Relaxed structures: amorphous Ta43Zr43Y14 oxide

A learned potential made each cell by melting and quenching, and DFT then relaxed it at 0 K.

A cell of the glass, with its volume free (O69Ta14Y4Zr14), relaxed in r2SCAN+rVV10:
101
Lattice="10.8284 0 0 0 10.8284 0 0 0 10.8284" pbc="T T T"
Zr 2.732 2.355 0.085
O 3.625 5.711 0.442
O 2.211 0.46 0.472
O 6.666 4.469 0.473
O 3.485 8.544 0.487
Y 0.046 0.26 0.595
Ta 1.427 5.738 0.589
O 10.427 6.174 0.82
Ta 7.706 10.107 0.793
O 7.218 1.21 0.965
O 4.406 3.147 0.975
O 1.689 3.927 1.158
O 6.142 9.192 1.216
O 9.134 3.559 1.376
O 9.519 9.417 1.472
Ta 7.469 3.006 1.646
Ta 5.02 4.861 1.588
O 8.192 6.958 2.041
Ta 4.453 8.733 2.149
O 1.581 6.577 2.319
O 5.161 6.796 2.295
O 9.924 1.212 2.392
O 4.185 10.652 2.436
Y 0.164 3.123 2.709
Zr 10.106 6.924 2.807
O 0.852 10.366 2.798
O 2.378 1.966 2.948
O 6.5 4.48 2.901
O 7.792 10.337 2.857
O 3.766 4.687 3.061
O 10.2 5.038 3.261
Ta 9.711 10.361 3.319
O 7.406 2.286 3.442
O 3.013 8.491 3.381
Y 5.933 0.521 3.643
Zr 6.937 7.051 3.634
O 5.715 8.836 3.71
Zr 2.547 10.707 3.824
Zr 2.688 6.317 4.105
O 10.237 8.607 4.14
O 1.518 4.291 4.222
Ta 3.108 3.168 4.28
O 4.976 2.589 4.433
O 8.787 6.479 4.547
O 10.2 2.975 4.898
O 0.902 6.743 4.908
Zr 6.721 3.631 4.995
O 9.438 0.077 5.093
O 4.386 10.559 5.08
O 6.338 5.761 5.181
Zr 10.353 5.043 5.333
O 4.018 7.229 5.449
O 7.195 8.263 5.379
O 1.56 9.833 5.388
O 2.452 1.717 5.451
O 3.438 4.684 5.612
Zr 5.233 8.874 5.79
Ta 0.415 8.522 5.981
Zr 9.578 1.686 6.216
O 7.603 2.19 6.175
O 8.492 4.608 6.26
Zr 7.947 6.769 6.606
Zr 4.757 5.655 6.726
O 10.036 6.853 6.755
O 5.904 4.028 6.934
O 1.634 7.741 7.222
O 4.453 1.649 7.303
O 0.424 4.537 7.252
O 10.324 9.558 7.345
Ta 2.534 1.507 7.384
O 0.587 1.867 7.37
O 5.832 7.432 7.362
O 5.892 10.071 7.474
O 8.085 8.543 7.906
O 2.41 10.619 7.98
Zr 7.71 3.744 8.069
O 9.239 2.313 8.169
Zr 0.689 6.325 8.273
O 3.633 5.827 8.406
O 7.544 5.782 8.44
Ta 5.558 0.855 8.634
O 2.438 2.737 8.895
Ta 0.05 3.223 8.864
Ta 6.441 8.584 8.932
O 4.201 8.732 8.933
O 6.602 2.297 9.052
Ta 9.679 9.109 9.105
O 10.057 7.263 9.347
O 9.344 4.307 9.438
O 0.997 4.812 9.696
Ta 3.908 7.018 9.808
O 6.495 10.323 9.827
O 4.125 0.805 9.861
O 0.644 9.574 9.855
Zr 2.686 9.911 9.879
O 1.89 7.109 9.992
O 5.808 7.077 10.101
O 9.074 10.673 10.095
O 8.002 8.424 10.313
O 0.436 2.215 10.441
Y 8.379 6.058 10.612

A cell of the glass, with its volume free (O66Ta13Y5Zr13), relaxed in r2SCAN+rVV10:
97
Lattice="10.8672 0 0 0 10.8672 0 0 0 10.8672" pbc="T T T"
Zr 6.334 5.254 0.048
Ta 7.275 8.305 0.146
Ta 0.484 10.256 0.062
Y 10.835 6.537 0.269
O 4.047 1.312 0.694
O 7.999 1.103 0.822
O 10.136 4.521 0.921
O 3.651 8.732 0.96
Zr 8.492 3.107 1.377
Ta 3.133 6.957 1.529
O 8.266 9.255 1.573
O 2.357 3.46 1.73
O 0.015 2.007 1.757
O 7.142 4.576 1.788
O 7.155 7.122 1.787
O 4.705 6.044 1.945
O 0.8 10.09 1.911
O 1.484 5.975 2.126
O 10.259 7.442 2.245
Zr 0.373 4.038 2.511
O 5.458 10.468 2.56
Zr 7.432 0.074 2.683
O 7.01 2.16 2.694
Zr 3.668 9.864 2.831
O 2.55 8.034 3.04
O 9.423 0.177 3.12
Ta 0.337 0.711 3.12
Ta 8.608 7.854 3.141
O 2.493 0.576 3.213
O 9.358 3.557 3.193
Zr 6.237 5.502 3.383
O 5.043 3.775 3.478
Y 3.099 2.687 3.705
Zr 0.868 7.151 3.899
O 8.148 6.243 3.995
O 7.349 8.986 4.094
O 0.869 2.484 4.216
O 0.24 5.304 4.251
Ta 6.253 2.493 4.428
O 7.158 0.751 4.632
O 9.986 8.146 4.629
O 4.378 9.036 4.7
O 4.548 1.671 4.945
O 7.105 4.103 4.887
O 0.261 0.144 5.006
O 5.473 6.409 5.055
Y 9.305 4.409 5.204
O 1.355 8.821 5.266
O 2.628 6.742 5.388
O 3.22 3.825 5.697
Zr 6.275 8.443 5.796
O 9.22 2.224 6.017
Ta 3.086 8.596 6.077
Zr 0.28 1.768 6.168
O 8.935 9.972 6.231
Zr 4.071 5.561 6.319
Ta 10.57 9.199 6.344
Zr 7.688 0.608 6.583
O 6.314 2.2 6.594
O 3.459 10.524 6.584
O 0.401 3.897 6.805
Zr 4.168 2.392 6.877
O 6.295 10.063 6.872
O 7.505 7.461 7.054
O 4.501 7.651 7.109
O 2.121 1.757 7.16
O 8.729 4.945 7.3
O 10.095 7.767 7.437
O 0.48 10.719 7.492
O 4.976 4.128 7.558
O 2.15 8.807 7.848
O 2.659 5.825 7.956
Ta 2.384 0.004 8.107
Y 7.189 3.519 8.244
Ta 1.125 4.773 8.262
Ta 8.59 6.551 8.252
O 8.457 1.357 8.377
O 3.82 1.53 8.867
O 6.981 5.622 8.958
O 10.6 5.751 9.021
Y 3.653 7.716 9.242
O 3.986 9.889 9.168
O 6.291 1.347 9.438
O 8.122 9.374 9.495
O 1.669 3.558 9.55
Ta 8.021 0.343 9.937
O 1.871 0.26 10.043
Ta 4.865 0.364 10.171
O 9.931 0.35 10.282
O 8.597 7.035 10.294
O 0.403 8.561 10.335
O 7.62 3.645 10.415
O 5.715 7.355 10.404
O 4.666 4.223 10.586
O 2.421 6.554 10.675
Zr 3.153 3.018 10.842
O 6.267 10.086 10.866

A cell of the glass, with its volume free (O69Ta14Y4Zr14), relaxed in r2SCAN+rVV10:
101
Lattice="10.7746 0 0 0 10.7746 0 0 0 10.7746" pbc="T T T"
O 9.45 5.844 0.061
Ta 7.551 9.069 0.236
O 2.056 2.094 0.398
O 7.098 7.138 0.478
O 3.227 9.163 0.487
Ta 2.792 0.278 0.716
O 5.739 9.275 0.719
O 7.757 3.899 0.896
O 2.966 4.706 0.854
O 7.883 0.008 1.113
Ta 10.135 7.388 1.065
O 10.231 2.126 1.197
Zr 9.777 4.087 1.261
Ta 6.454 5.573 1.319
Y 2.719 7.052 1.283
O 4.503 0.849 1.555
Ta 6.267 1.545 1.673
O 5.337 3.42 1.823
O 8.767 8.492 1.78
O 4.759 6.097 1.889
O 0.815 8.213 1.979
O 2.099 0.106 2.464
O 10.136 5.987 2.457
Ta 3.724 4.114 2.697
Zr 0.734 1.808 2.912
O 10.561 0.05 3.029
O 2.641 2.705 2.999
O 0.076 3.763 3.019
O 2.283 5.545 3.016
O 7.308 5.71 2.992
O 6.422 0.133 3.092
O 7.415 2.276 3.05
O 3.061 8.063 3.186
Zr 8.591 10.045 3.184
Y 5.026 9.26 3.586
Zr 1.261 9.336 3.674
O 7.283 8.618 3.896
O 9.995 8.843 4.19
Ta 10.771 5.304 4.271
O 4.311 4.733 4.438
O 5.141 2.321 4.634
Zr 3.199 6.518 4.606
O 5.106 7.29 4.588
Ta 6.782 1.425 4.724
Zr 7.067 6.779 4.747
O 0.951 7.076 4.721
O 3.195 9.973 4.714
O 8.643 0.534 4.816
O 0.739 1.834 5.098
O 9.302 6.517 5.195
O 9.723 4.094 5.263
O 1.504 4.667 5.368
O 6.118 10.463 5.532
O 7.376 2.71 5.943
Ta 10.298 7.981 5.95
O 0.817 9.569 5.924
O 6.899 5.175 6.033
Zr 5.303 3.713 6.189
O 2.892 7.558 6.338
Zr 9.901 0.345 6.447
Ta 1.13 3.122 6.511
O 8.903 9.078 6.588
Zr 2.997 9.647 6.611
O 3.075 3.13 6.68
O 6.79 7.803 6.722
Zr 8.702 3.907 7.048
Ta 6.884 9.693 7.131
O 10.128 2.18 7.22
O 4.502 5.466 7.216
O 2.358 0.605 7.255
O 5.174 1.847 7.29
O 7.992 0.402 7.422
O 0.032 4.461 7.534
O 4.874 9.706 7.623
O 0.194 7.454 7.771
O 6.648 3.817 8.049
Zr 3.195 6.67 8.104
Ta 3.582 1.763 8.162
O 8.66 5.652 8.208
Y 6.472 6.164 8.194
O 10.498 10.571 8.363
O 1.596 2.578 8.575
O 2.567 8.739 8.642
O 2.029 5.346 9
Zr 10.547 5.762 9.041
O 6.863 9.269 9.176
O 8.818 3.023 9.314
O 4.674 7.248 9.333
Zr 0.591 9.078 9.321
O 3.982 3.218 9.422
O 3.792 0.445 9.679
Y 10.648 1.646 9.715
Zr 4.644 9.254 9.681
Ta 7.046 3.323 9.836
Ta 2.319 3.765 10.161
O 6.112 4.985 10.2
O 9.487 8.558 10.222
O 0.337 4.057 10.418
O 6.397 1.705 10.505
O 0.864 7.176 10.472
O 1.059 10.579 10.586

A cell of the glass, with its volume free (O66Ta13Y5Zr13), relaxed in r2SCAN+rVV10:
97
Lattice="10.9091 0 0 0 10.9091 0 0 0 10.9091" pbc="T T T"
O 9.134 5.065 0.03
O 5.319 6.076 0.007
O 5.861 1.778 0.219
O 3.941 10.892 0.193
Ta 5.505 3.571 0.282
O 0.273 7.971 0.306
Ta 2.102 0.224 0.414
Zr 7.313 6.098 0.422
O 1.661 2.004 0.538
O 1.176 4.796 0.47
O 7.609 10.731 1.039
Ta 5.667 10.789 1.115
O 9.286 2.19 1.304
O 6.839 4.346 1.541
Zr 10.098 4.078 1.612
Zr 1.349 6.811 1.552
Zr 2.541 3.493 1.742
O 5.467 8.979 1.755
O 1.673 10.296 1.946
O 4.576 3.331 2.026
O 9.736 9.793 2.06
Ta 8.941 0.67 2.3
O 10.576 5.976 2.315
O 7.373 6.882 2.317
O 2.639 5.429 2.574
O 5.389 0.672 2.705
O 0.722 3.405 2.786
O 5.208 5.827 3.146
O 1.269 7.936 3.143
O 10.666 0.862 3.195
O 2.799 2.001 3.279
O 9.02 4.14 3.3
Ta 5.796 7.88 3.316
Zr 0.369 9.612 3.5
Zr 7.119 5.091 3.601
Zr 4.795 2.307 3.842
O 8.111 0.889 3.951
O 4.037 7.811 4.036
O 6.589 9.242 4.244
Zr 1.02 1.99 4.314
O 6.547 3.273 4.28
Ta 3.583 5.905 4.282
Y 10.523 5.703 4.511
O 3.883 3.993 4.756
O 1.424 10.702 4.861
O 1.766 6.16 4.998
O 6.534 6.71 4.995
O 9.951 8.742 4.996
Y 8.567 2.804 5.302
O 0.148 3.749 5.371
O 8.401 5.2 5.414
Y 7.964 10.127 5.549
O 4.675 1.347 5.654
O 10.476 1.459 5.827
O 3.918 6.066 6.224
O 1.926 1.965 6.393
O 10.765 6.459 6.631
O 7.815 1.132 6.733
Ta 7.091 6.035 6.766
Zr 1.037 10.85 6.807
O 6.247 4.421 6.918
Y 4.173 3.838 6.975
Zr 2.103 6.514 7.018
O 8.043 8.159 6.958
Ta 10.044 8.153 6.988
O 9.873 10.214 7.079
Ta 0.429 2.983 7.171
O 1.088 8.668 7.156
Ta 4.592 0.529 7.315
O 9.355 3.142 7.378
O 1.932 4.323 7.439
O 6.015 10.158 7.377
O 2.943 10.671 7.61
Ta 9.057 0.941 8.141
O 8.432 5.709 8.089
O 0.13 1.274 8.248
O 5.917 7.007 8.162
O 4.632 2.058 8.317
O 3.089 7.905 8.321
Zr 6.88 8.811 8.684
O 3.587 5.441 8.76
O 10.174 8.269 8.895
O 1.133 6.256 9.014
O 0.263 3.691 9.103
O 8.305 10.329 9.135
Zr 8.753 4.056 9.193
O 8.541 2.052 9.538
Zr 1.315 8.298 9.453
Ta 1.917 4.642 9.584
Ta 4.369 7.168 9.621
O 6.805 4.254 9.903
O 5.247 8.864 9.858
O 1.091 10.275 9.983
O 7.757 7.853 10.376
O 3.514 3.797 10.671
O 2.823 7.384 10.834
Y 9.364 9.176 10.843

A cell of the glass, with its volume free (O69Ta14Y4Zr14), relaxed in r2SCAN+rVV10:
101
Lattice="11.2134 0 0 0 11.2134 0 0 0 11.2134" pbc="T T T"
O 9.594 1.545 0.006
O 11.179 3.87 0.344
O 9.272 6.546 0.28
Ta 9.657 10.755 0.465
O 6.627 0.002 0.634
Ta 3.784 5.32 0.625
Ta 7.452 5.911 0.599
O 5.597 4.99 0.732
O 3.49 0.097 1.009
Ta 0.199 2.081 1.05
O 1.251 6.495 1.023
O 0.091 0.104 1.272
O 1.431 9.043 1.261
Zr 10.651 5.675 1.404
O 8.583 4.512 1.724
O 8.996 9.88 1.877
O 3.066 4.214 2.045
Zr 5.212 10.758 2.105
O 7.1 6.904 2.151
O 3.675 6.543 2.331
O 1.442 1.991 2.439
O 3.786 8.968 2.388
Ta 2.129 7.802 2.473
O 10.058 2.156 2.605
Y 1.932 10.821 2.726
O 10.323 7.099 2.865
O 6.354 9.281 2.863
O 6.123 1.02 3.166
O 10.784 4.503 3.237
Ta 8.92 3.595 3.329
Zr 5.222 7.689 3.338
Y 8.436 8.375 3.366
O 3.838 0.177 3.626
O 5.215 5.509 3.757
O 1.622 6.24 3.764
Ta 3.147 4.845 3.866
O 7.135 3.42 3.977
O 1.647 8.805 3.989
Zr 0.465 2.366 4.282
O 4.274 3.237 4.322
O 8.734 5.263 4.446
Ta 4.88 1.513 4.498
O 1.784 3.763 4.618
Zr 10.805 6.165 4.614
O 1.067 0.485 4.66
Ta 6.753 5.187 4.761
O 6.936 7.172 4.791
O 9.711 2.792 5.033
O 4.308 8.189 4.986
O 7.708 9.697 5.228
O 9.555 7.595 5.365
O 3.422 5.7 5.648
O 3.631 0.974 6.028
O 6.159 1.357 5.955
Zr 2.642 7.882 5.978
O 0.761 6.854 6.316
Zr 7.624 0.027 6.459
O 0.523 2.178 6.519
O 6.27 4.984 6.496
Zr 7.874 8.013 6.507
O 10.484 4.81 6.608
Zr 1.728 0.336 6.682
O 2.182 9.656 6.682
O 9.108 1.189 7.041
Ta 10.025 2.858 6.965
Zr 3.852 4.95 7.476
O 8.753 9.611 7.53
Zr 4.739 1.302 7.743
O 6.373 7.54 7.748
O 4.812 3.188 7.768
Ta 10.823 6.345 7.777
O 3.366 7.225 7.85
O 2.091 4.19 7.943
O 8.947 6.661 7.888
O 6.333 10.966 7.942
O 8.44 3.584 8.024
O 0.098 11.035 8.097
O 2.729 1.068 8.372
Y 7.139 5.41 8.543
O 11.156 8.187 8.514
Ta 10.18 9.801 8.753
O 10.59 2.817 8.947
O 5.007 5.547 9.027
Zr 4.869 7.584 9.234
O 0.33 5.657 9.359
O 7.369 1.613 9.582
Zr 1.244 3.696 9.617
O 4.833 0.712 9.803
Ta 8.731 2.78 9.807
O 2.626 9.633 9.821
O 8.593 10.49 9.973
Ta 6.528 10.933 10.018
O 5.695 9.291 10.057
Zr 2.88 0.253 10.325
O 6.766 6.829 10.354
O 7.914 4.31 10.471
Y 1.436 8.008 10.473
O 2.894 4.239 10.589
O 10.766 9.568 10.636
O 1.375 1.787 10.732
O 3.561 7.019 10.856

A cell of the glass, with its volume free (O69Ta14Y4Zr14), relaxed in r2SCAN+rVV10:
101
Lattice="10.8793 0 0 0 10.8793 0 0 0 10.8793" pbc="T T T"
O 5.169 9.018 0.033
O 3.151 10.647 0.155
O 9.476 8.077 0.265
O 9.94 1.012 0.376
Ta 5.464 5.776 0.376
O 7.152 10.533 0.5
O 9.591 5.296 0.838
O 6.565 4.318 0.939
Zr 5.096 0.016 1.136
O 1.532 5.677 1.14
O 3.901 4.612 1.217
O 2.664 8.566 1.579
O 7.997 2.047 1.667
Ta 0.22 4.301 1.82
O 7.598 7.899 1.866
O 4.478 1.847 2.044
O 5.215 6.702 2.004
O 1.9 3.241 2.112
Zr 3.099 6.609 2.093
Zr 9.466 7.002 2.154
O 0.227 7.985 2.3
O 0.578 10.715 2.275
Zr 9.798 0.895 2.444
Ta 7.018 3.446 2.57
O 5.564 9.835 2.739
O 10.377 2.859 2.765
Ta 3.666 3.378 2.821
Ta 1.475 9.162 3.137
O 8.403 10.428 3.146
O 10.645 5.478 3.231
O 8.207 4.56 3.346
O 5.455 3.977 3.518
O 2.806 10.521 3.512
O 3.277 5.286 3.663
Zr 6.789 8.549 3.651
O 6.661 1.839 3.883
O 2.748 7.73 3.865
O 8.846 7.79 4.073
O 9.4 1.551 4.504
O 3.445 2.667 4.604
Ta 7.805 0.579 4.688
O 6.163 6.938 4.826
O 0.415 9.01 4.771
Y 9.791 3.952 4.858
Zr 4.082 6.698 5.043
Zr 2.862 0.77 5.054
O 6.973 9.802 5.323
Y 5.498 2.792 5.636
Ta 9.747 8.168 5.717
O 1.123 1.651 5.84
O 4.644 0.589 5.937
O 0.94 4.462 5.946
O 7.541 3.992 5.965
O 10.095 6.292 5.973
O 4.378 8.555 5.951
O 4.922 4.946 6.122
O 9.36 10.126 6.211
O 7.331 1.356 6.421
O 2.818 6.389 6.636
O 2.375 10.346 6.561
Zr 7.036 6.015 6.706
O 8.069 7.828 6.775
O 9.778 2.795 6.939
Ta 1.246 3.01 7.186
Ta 4.205 9.898 7.204
Y 0.386 10.751 7.223
Zr 0.784 6.134 7.329
O 0.117 8.311 7.437
Zr 7.679 10.042 7.487
O 3.141 3.42 7.578
Ta 8.053 2.878 7.653
Ta 4.015 5.324 7.837
O 5.93 2.951 7.95
O 5.513 6.485 7.955
O 8.219 4.957 8.103
O 5.888 9.75 8.133
O 3.995 0.784 8.444
O 0.337 4.341 8.352
O 0.937 1.679 8.509
O 8.233 0.92 8.574
O 3.344 8.93 8.65
O 2.362 5.713 8.863
O 10.352 6.537 9.024
O 8.537 9.117 9.119
Ta 4.584 2.293 9.228
O 0.224 10.252 9.362
O 8.445 3.123 9.641
O 4.56 4.556 9.633
Ta 10.543 8.433 9.573
Zr 9.699 4.743 9.717
O 1.365 8.112 10.25
O 2.946 2.594 10.277
O 6.776 6.707 10.333
O 5.779 1.612 10.505
Zr 2.46 4.567 10.546
Ta 3.256 8.746 10.527
Y 1.219 1.049 10.58
Zr 8.062 1.299 10.581
O 0.439 3.651 10.783
O 3.712 6.765 10.809
Zr 7.378 8.598 10.794
